Relaxed structures from a DFT study of a regular O atom near the interface of amorphous HfO2 on amorphous InGaZn4O7

They can include metastable forms and reference structures, such as a clean host or a free molecule. Learned potentials proposed many of the starting structures, and made any amorphous part.

A reaction's end (Ga11HHf40In11O157Zn44, charge +1), relaxed in HSE06:
264
Lattice="11 0 0 0 11 0 0 0 26.5684" pbc="T T T"
O 4.385 8.67 0.11
O 3.081 6.484 0.539
O 0.048 7.116 0.627
In 1.513 2.636 0.863
O 6.77 8.967 0.98
O 9.764 9.504 0.998
Zn 0.142 10.867 1.114
Zn 7.404 7.137 1.227
O 1.919 10.041 1.241
Zn 6.049 1.782 1.358
O 1.389 4.598 1.44
O 6.197 5.638 1.432
Zn 2.866 8.39 1.364
O 5.189 0.019 1.541
In 8.012 10.467 1.686
O 10.893 1.657 2.032
Zn 4.42 6.088 1.969
Zn 3.334 0.109 2.118
Zn 10.231 7.899 2.259
O 7.85 1.407 2.392
O 5.38 3.251 2.409
O 2.64 1.898 2.466
Zn 5.508 9.168 2.556
O 8.897 4.122 2.731
Zn 6.91 4.355 2.742
Ga 9.325 2.37 2.823
O 8.484 7.269 2.866
O 4.16 7.857 2.858
Zn 1.5 5.203 3.221
O 3.498 5.439 3.614
O 7.044 9.93 3.622
Zn 1.021 1.878 3.736
In 3.785 3.242 3.682
O 0.136 6.505 3.708
O 10.302 9.18 3.977
O 3.984 10.597 3.982
In 9.048 5.699 4.171
Zn 5.788 0.257 4.373
O 1.767 3.562 4.42
O 10.005 1.879 4.54
Zn 8.247 8.693 4.516
O 7.086 4.877 4.641
Ga 3.624 7.065 4.608
O 2.196 8.364 4.618
Ga 0.421 7.944 4.828
Zn 10.183 10.948 4.779
O 5.048 2.11 4.994
O 1.311 0.323 5.096
Ga 2.763 10.044 5.172
Zn 6.401 3.368 5.543
O 8.281 7.178 5.721
O 5.07 7.416 5.679
Zn 1.064 4.681 5.912
O 10.057 4.952 5.888
Zn 9.592 3.056 6.134
Zn 6.519 6.156 6.097
O 8.902 10.39 6.126
O 2.396 6.087 6.274
O 6.018 10.875 6.368
O 0.089 7.905 6.619
Ga 1.213 1.347 6.66
Zn 4.683 1.334 6.742
O 7.793 2.413 6.751
Zn 5.378 9.001 6.755
Ga 7.694 0.502 6.949
O 0.495 2.99 6.926
O 5.38 4.52 6.909
O 3.332 9.528 6.881
O 2.878 1.137 7.412
In 9.47 6.546 7.361
Zn 10.195 9.546 7.391
Zn 3.711 5.278 7.491
Zn 1.981 7.619 7.584
O 0.137 0.275 7.702
O 7.652 5.503 8.027
In 6.591 3.654 8.447
O 6.354 8.336 8.361
O 5.261 2.014 8.49
Ga 2.68 10.443 8.466
Zn 0.656 3.873 8.729
O 7.712 0.243 8.754
O 10.7 5.56 8.759
O 9.408 8.369 8.77
O 1.481 9.068 8.843
O 2.625 4.123 8.89
O 3.496 6.872 8.861
Zn 3.336 2.329 9.204
Ga 0.257 0.889 9.443
Zn 4.643 8.332 9.453
Zn 5.745 0.515 9.599
In 6.752 6.438 9.632
O 4.203 10.226 9.599
O 2.056 0.738 9.83
O 10.691 2.56 9.79
In 7.717 9.322 9.802
O 5.359 4.876 10.04
In 10.965 8.91 10.306
Zn 8.244 1.323 10.439
O 7.371 3.097 10.411
In 3.309 5.479 10.443
O 10.142 10.834 10.391
Ga 10.278 5.9 10.487
O 8.434 6.103 10.904
O 6.044 7.951 10.858
O 4.083 2.042 11.034
O 0.516 7.101 11.107
O 6.892 10.944 11.082
Zn 5.57 3.31 11.352
O 8.921 8.843 11.497
In 3.337 10.926 11.521
Zn 8.416 4.25 11.64
Zn 10.74 2.596 11.739
O 10.415 4.524 11.723
O 1.609 9.745 11.936
O 2.281 4.554 12.038
O 3.704 6.841 12.098
Zn 2.05 7.896 12.224
Zn 9.437 10.585 12.244
O 9.072 1.556 12.288
Zn 2.727 2.629 12.355
Zn 8.304 7.373 12.575
Ga 5.163 7.889 12.562
O 4.706 9.671 12.601
O 1.006 1.758 12.898
Zn 6.378 10.711 12.931
Zn 0.548 5.405 13.093
O 5.135 3.949 13.154
O 3.679 0.858 13.441
O 6.532 6.988 13.428
O 8.163 4.06 13.555
Zn 3.482 5.069 13.555
Zn 1.063 10.76 13.677
O 6.532 1.55 13.772
Ga 8.249 2.233 13.847
O 1.381 7.061 13.831
O 9.528 6.639 13.932
O 10.196 9.908 13.885
Zn 6.477 5.042 13.952
O 7.164 9.536 14.296
O 2.908 3.13 14.37
Zn 10.761 8.072 14.385
Hf 4.775 2.156 14.623
O 10.886 4.211 14.627
Zn 4.059 10.177 14.603
O 4.5 8.141 14.77
Hf 1.063 2.583 14.879
O 2.178 9.61 14.907
O 9.299 1.483 15.167
Hf 9.268 5.227 15.375
O 3.113 5.677 15.365
Hf 8.736 10.271 15.374
O 0.977 0.755 15.544
Hf 2.581 7.623 15.504
Hf 6.476 7.796 15.546
O 7.245 5.848 15.604
O 4.76 0.624 15.997
O 5.06 3.68 15.98
O 8.171 3.715 16.208
O 0.643 7.9 16.239
O 8.438 8.325 16.177
O 7.536 0.407 16.562
O 10.25 9.954 16.619
O 1.708 3.194 16.698
Hf 1.31 10.204 16.849
Hf 3.306 4.465 16.973
O 5.409 6.563 17.044
O 5.849 9.064 17.032
Hf 8.713 2.026 17.188
O 9.797 6.014 17.179
O 2.917 8.741 17.238
Hf 6.539 4.67 17.324
Hf 10.05 8.042 17.505
Hf 5.834 0.014 17.639
O 1.929 0.641 18.062
O 10.181 3.458 18.069
O 2.903 6.142 18.106
Hf 4.482 7.897 18.241
O 10.106 0.988 18.316
O 7.226 2.8 18.296
Hf 0.866 2.231 18.444
O 4.801 4.212 18.385
O 7.62 5.641 18.719
O 0.302 9.412 18.685
O 7.5 0.254 19.049
O 2.285 3.724 18.969
O 8.769 8.673 19.034
O 4.737 9.844 18.998
O 5.074 1.419 19.148
Hf 9.447 5.018 19.172
O 0.34 6.911 19.42
Hf 9.364 10.622 19.658
Hf 4.085 3.126 19.92
Hf 1.917 5.655 19.854
O 5.712 7.475 19.904
Hf 7.204 1.963 20.236
O 2.908 7.526 20.385
Hf 1.067 8.728 20.361
O 0.679 1.956 20.486
O 8.638 3.587 20.474
Hf 7.672 7.766 20.469
Hf 4.391 10.976 20.56
O -0.001 4.644 20.666
O 2.441 10.21 20.688
O 5.868 3.475 20.844
O 8.986 6.37 20.914
O 8.968 1.183 20.956
O 3.288 4.657 21.02
O 10.888 10.326 21.101
O 3.315 1.619 21.165
O 8.31 9.544 21.421
O 6.182 0.59 21.453
Hf 10.161 2.763 21.565
Hf 4.617 7.562 21.693
Hf 1.603 0.655 21.878
O 4.805 9.576 21.949
O 10.965 8.031 22.117
O 1.506 6.077 22.22
Hf 10.428 5.916 22.256
O 6.656 7.878 22.305
O 4.869 5.79 22.585
Hf 6.218 4.195 22.657
Hf 6.621 10.128 22.81
O 10.854 1.181 22.932
O 1.56 3.291 22.965
Hf 2.944 4.662 23.018
Hf 9.952 9.95 22.988
O 7.327 2.654 23.145
O 10.045 4.15 23.118
O 1.478 9.803 23.176
O 7.623 5.48 23.361
O 3.534 7.861 23.409
O 4.518 3.386 23.5
Hf 1.523 7.765 23.552
O 8.326 10.993 23.661
O 2.359 1 23.85
O 8.898 8.333 23.898
O 5.806 0.481 24.294
Hf 7.222 7.184 24.302
Hf 0.691 2.334 24.535
O 10.99 6.697 24.541
O 6.032 8.863 24.583
H 7.56 4.536 24.749
O 2.566 5.832 24.674
Hf 7.754 1.599 24.8
Hf 4.166 1.868 24.84
O 10.75 9.789 24.916
O 9.649 2.102 25.068
Zn 9.556 4.118 25.078
Hf 1.897 10.416 25.21
O 5.651 6.133 25.293
Hf 4.032 7.279 25.345
O 2.012 8.366 25.443
O 7.731 3.996 25.558
O 2.639 2.87 25.676
O 0.349 4.053 25.709
O 3.741 0.066 25.788
Hf 9.965 8.133 25.753
O 8.298 7.061 26.043
O 0.895 0.942 26.127
O 5.567 2.59 26.109
Hf 5.618 10.2 26.133
O 7.338 0.393 26.437
Zn 5.99 4.495 26.429
Hf 1.269 5.773 26.35
